Relaxed structures: amorphous Mg50Zr30Ti20

A learned potential made each cell by melting and quenching, and DFT then relaxed it at 0 K.

A cell of the glass, with its volume free (50 Mg, 20 Ti and 30 Zr atoms), relaxed in r2SCAN:
100
Lattice="12.9345 0 0 0 12.9345 0 0 0 12.9345" pbc="T T T"
Ti 11.979 9.971 0.139
Zr 8.537 4.149 0.348
Mg 3.17 5.763 0.537
Ti 0.984 1.508 0.557
Mg 0.296 7.09 0.651
Zr 9.915 7.386 0.859
Mg 4.54 8.284 0.92
Mg 5.401 0.619 1.04
Ti 2.428 12.463 1.321
Zr 7.362 9.056 1.392
Mg 8.364 1.165 1.47
Mg 11.166 2.227 1.51
Zr 1.914 9.575 1.516
Mg 3.35 2.687 1.619
Mg 0.81 4.049 1.987
Zr 9.951 10.425 2
Zr 12.525 12.196 2.023
Ti 6.196 3.881 2.191
Mg 4.708 10.864 2.268
Zr 7.647 6.233 2.62
Mg 11.387 5.607 2.849
Mg 7.29 11.768 3.048
Mg 4.733 6.407 3.19
Zr 12.571 9.145 3.188
Zr 8.951 3.696 3.27
Mg 1.634 6.726 3.262
Zr 1.142 1.179 3.723
Ti 2.02 11.375 3.788
Mg 10.047 0.354 3.871
Zr 4.019 0.841 3.95
Mg 9.836 7.937 3.93
Mg 6.905 1.697 3.975
Zr 6.698 8.822 4.236
Mg 3.55 8.856 4.199
Mg 11.6 2.884 4.355
Mg 3.773 3.927 4.448
Zr 6.691 4.901 5.036
Zr 12.333 11.409 5.044
Mg 9.237 10.432 5.066
Mg 5.042 11.272 5.085
Mg 0.984 4.195 5.203
Mg 9.868 5.301 5.549
Mg 12.369 6.83 5.476
Ti 1.3 9.378 5.833
Mg 7.488 12.643 6.061
Mg 9.283 2.3 6.215
Zr 2.445 6.601 6.218
Ti 5.332 7.427 6.282
Mg 2.318 12.294 6.373
Mg 8.273 7.49 6.469
Mg 12.559 1.16 6.574
Mg 2.701 2.217 6.649
Mg 5.757 2.384 6.558
Ti 6.779 9.837 6.974
Mg 11.347 9.053 7.078
Ti 3.944 9.772 7.216
Mg 10.068 11.867 7.38
Zr 11.86 3.911 7.461
Ti 4.806 5.052 7.523
Zr 7.872 4.675 7.672
Mg 5.008 12.613 7.706
Mg 0.185 11.665 8.088
Ti 0.12 6.53 8.225
Zr 10.297 6.304 8.532
Mg 7.692 1.506 8.627
Zr 2.062 4.551 8.6
Ti 3.505 7.209 8.598
Mg 1.289 9.035 8.753
Zr 6.352 7.202 9.084
Mg 8.796 8.987 9.157
Mg 10.964 0.775 9.381
Mg 4.234 2.453 9.393
Zr 1.165 1.548 9.482
Ti 5.512 10.132 9.475
Zr 2.861 11.578 9.613
Mg 8.388 11.723 9.891
Mg 9.806 3.532 9.982
Mg 12.432 4.637 10.208
Zr 11.444 10.508 10.174
Mg 6.883 4.071 10.337
Ti 4.283 5.475 10.452
Mg 5.701 0.134 10.614
Ti 1.724 6.507 10.773
Ti 3.969 8.33 10.909
Mg 11.671 7.575 11.024
Zr 8.738 6.411 11.139
Mg 8.309 1.455 11.528
Mg 1.356 9.358 11.52
Ti 12.105 2.02 11.634
Ti 6.627 8.777 11.576
Ti 3.069 0.843 11.742
Zr 0.61 12.222 11.676
Zr 1.832 3.63 11.781
Ti 9.39 9.587 12.082
Zr 4.264 10.843 12.203
Mg 5.218 3.102 12.354
Zr 10.48 12.435 12.545
Zr 7.354 11.491 12.73
Mg 11.522 4.804 12.809
Zr 6.286 6.057 12.787

A cell of the glass, with its volume free (50 Mg, 20 Ti and 30 Zr atoms), relaxed in r2SCAN:
100
Lattice="12.9088 0 0 0 12.9088 0 0 0 12.9088" pbc="T T T"
Ti 3.706 9.554 0.053
Mg 9.374 12.002 0.255
Ti 4.041 2.037 0.442
Ti 3.469 4.915 0.612
Mg 11.807 9.19 0.597
Zr 11.159 1.619 0.731
Zr 9.241 4.431 0.733
Mg 12.173 5.752 0.766
Zr 6.186 4.165 0.862
Mg 7.853 1.653 1.017
Mg 1.214 10.993 1.058
Zr 1.791 7.547 1.198
Mg 4.851 7.229 1.309
Mg 1.226 3.607 1.615
Ti 6.059 9.719 1.972
Mg 1.872 0.7 2.124
Zr 7.797 6.967 2.097
Mg 11.559 11.779 2.163
Mg 4.734 12.631 2.256
Mg 9.557 9.376 2.522
Ti 4.08 2.99 2.644
Ti 11.313 3.628 2.66
Zr 3.371 9.802 2.766
Mg 7.799 11.813 2.894
Ti 10.383 6.18 3.047
Mg 9.579 1.024 3.264
Mg 12.516 8.887 3.383
Ti 8.771 3.926 3.539
Zr 3.38 5.629 3.475
Ti 6.126 4.884 3.631
Mg 0.378 5.818 3.598
Mg 12.375 1.158 4.006
Mg 6.557 1.725 3.979
Mg 5.392 7.879 4.258
Mg 0.963 11.383 4.263
Mg 1.467 3.135 4.494
Mg 3.03 0.51 4.807
Mg 5.229 11.096 4.848
Zr 7.993 6.242 4.937
Mg 1.985 8.124 4.911
Mg 7.754 9.61 4.92
Ti 11.102 4.435 5.089
Zr 10.643 11.651 5.211
Mg 10.234 8.261 5.365
Mg 4.36 3.284 5.498
Zr 10.152 1.833 5.988
Zr 8.024 12.511 6.037
Mg 12.468 6.803 6.195
Mg 7.594 3.491 6.371
Zr 2.142 5.401 6.447
Mg 12.704 9.747 6.407
Mg 5.346 5.743 6.583
Mg 5.257 0.574 6.786
Mg 3.982 8.381 6.943
Zr 12.838 0.203 6.952
Mg 12.723 3.201 6.985
Mg 2.581 11.165 7.009
Zr 9.732 5.742 7.279
Mg 7.42 7.844 7.345
Mg 2.633 1.958 7.491
Zr 9.514 10.086 7.76
Mg 6.274 10.51 7.848
Mg 10.087 12.892 8.294
Mg 5.312 3.197 8.392
Zr 1.365 7.977 8.597
Ti 11.331 8.096 8.643
Mg 7.606 1.437 8.702
Zr 10.074 3.185 8.845
Zr 3.015 5.221 8.894
Zr 12.638 5.47 8.871
Ti 7.339 5.329 8.973
Zr 12.37 10.929 9.026
Mg 5.326 7.401 9.314
Ti 0.981 2.951 9.592
Mg 4.988 12.547 9.603
Mg 3.404 10.005 9.694
Ti 12.026 1.229 9.805
Zr 1.626 12.691 9.79
Ti 8.343 8.468 10.107
Zr 8.162 11.545 10.196
Mg 9.889 6.009 10.286
Zr 3.428 2.192 10.594
Zr 10.539 9.795 10.892
Mg 5.075 4.649 11.001
Ti 8.061 3.911 11.077
Mg 5.854 9.661 11.105
Ti 9.621 1.395 11.208
Mg 12.63 7.304 11.276
Mg 6.334 1.513 11.418
Zr 11.534 3.722 11.443
Zr 3.164 7.215 11.363
Mg 1.101 9.854 11.372
Zr 1.586 4.761 11.497
Zr 6.954 6.708 11.943
Ti 12.018 12.298 11.876
Zr 1.069 1.551 12.185
Zr 3.437 12.425 12.28
Ti 9.719 7.279 12.765
Ti 8.111 9.344 12.797
Mg 6.422 11.894 12.879

A cell of the glass, with its volume free (50 Mg, 20 Ti and 30 Zr atoms), relaxed in r2SCAN:
100
Lattice="12.9528 0 0 0 12.9528 0 0 0 12.9528" pbc="T T T"
Mg 10.248 0.018 0.214
Mg 9.116 10.041 0.167
Ti 2.631 1.085 0.485
Mg 12.004 10.688 0.546
Zr 8.471 2.447 0.56
Zr 3.773 4.07 0.823
Mg 1.563 8.465 1.122
Mg 0.535 5.358 1.228
Mg 11.102 7.967 1.16
Mg 6.35 9.544 1.315
Mg 4.199 11.73 1.256
Mg 5.75 1.691 1.456
Ti 7.078 4.909 1.648
Zr 10.115 5.078 1.567
Zr 0.531 2.343 2.021
Mg 8.232 12.622 2.198
Mg 4.143 6.979 2.37
Zr 1.245 12.346 2.415
Zr 8.139 7.289 2.637
Mg 10.444 2.282 2.694
Zr 3.314 1.5 3.16
Mg 12.575 9.62 3.228
Zr 9.382 9.908 3.159
Zr 11.2 12.387 3.259
Mg 0.927 6.969 3.642
Mg 2.795 9.738 3.629
Mg 5.724 12.136 3.717
Mg 7.551 2.041 3.76
Mg 2.312 4.418 3.754
Mg 5.12 3.852 4.081
Zr 12.081 4.322 4.084
Zr 9.002 4.744 4.22
Mg 5.709 9.099 4.298
Zr 10.705 7.27 4.354
Mg 0.337 1.237 4.861
Mg 6.36 6.251 4.927
Mg 8.64 12.168 5.171
Mg 3.1 12.462 5.332
Mg 0.398 11.285 5.394
Zr 3.485 7.117 5.466
Ti 10.728 10.147 5.548
Mg 10.147 2.082 5.631
Ti 8.409 8.624 5.564
Mg 5.47 1.148 5.861
Mg 2.854 2.574 6.183
Mg 0.317 8.249 6.169
Mg 7.155 3.564 6.446
Mg 1.248 5.346 6.442
Mg 6.023 10.994 6.636
Mg 11.235 5.444 6.831
Zr 2.973 9.952 6.899
Mg 8.361 6.108 7.032
Mg 12.646 2.784 7.27
Ti 5.447 7.891 7.275
Ti 10.473 8.279 7.5
Mg 8.175 0.825 7.647
Zr 4.513 5.145 7.557
Zr 11.152 12.8 7.647
Mg 8.843 10.654 7.821
Zr 1.182 12.543 7.929
Zr 9.526 3.485 8.443
Zr 12.511 10.104 8.457
Zr 3.956 12.501 8.471
Mg 5.559 2.386 8.607
Zr 2.818 7.601 8.584
Mg 7.783 8.191 8.979
Mg 2.711 2.29 9.074
Zr 12.657 7.211 9.081
Ti 4.916 9.773 9.093
Mg 1.726 4.835 9.205
Zr 7.058 5.013 9.635
Mg 6.686 12.204 9.577
Ti 9.772 6.203 9.701
Mg 12.886 1.56 9.878
Mg 11.973 4.224 9.892
Ti 2.256 10.293 9.888
Ti 5.173 7.111 10.109
Mg 7.611 1.99 10.547
Mg 9.607 11.583 10.466
Mg 10.3 1.384 10.559
Zr 10.558 8.73 10.565
Ti 12.68 11.607 10.706
Ti 4.236 4.444 10.792
Ti 2.142 0.114 10.878
Mg 6.941 9.647 11.262
Ti 4.355 11.604 11.265
Ti 0.374 8.866 11.418
Zr 4.73 1.566 11.528
Ti 9.279 4.24 11.464
Zr 2.44 6.472 11.713
Zr 1.467 3.283 11.934
Mg 11.805 6.21 11.909
Zr 4.035 9.033 12.03
Ti 6.44 3.998 12.287
Zr 8.137 6.846 12.27
Mg 7.051 12.569 12.517
Ti 1.753 11.038 12.552
Zr 11.516 3.129 12.735
Ti 5.271 6.376 12.712
Ti 0.126 0.534 12.809
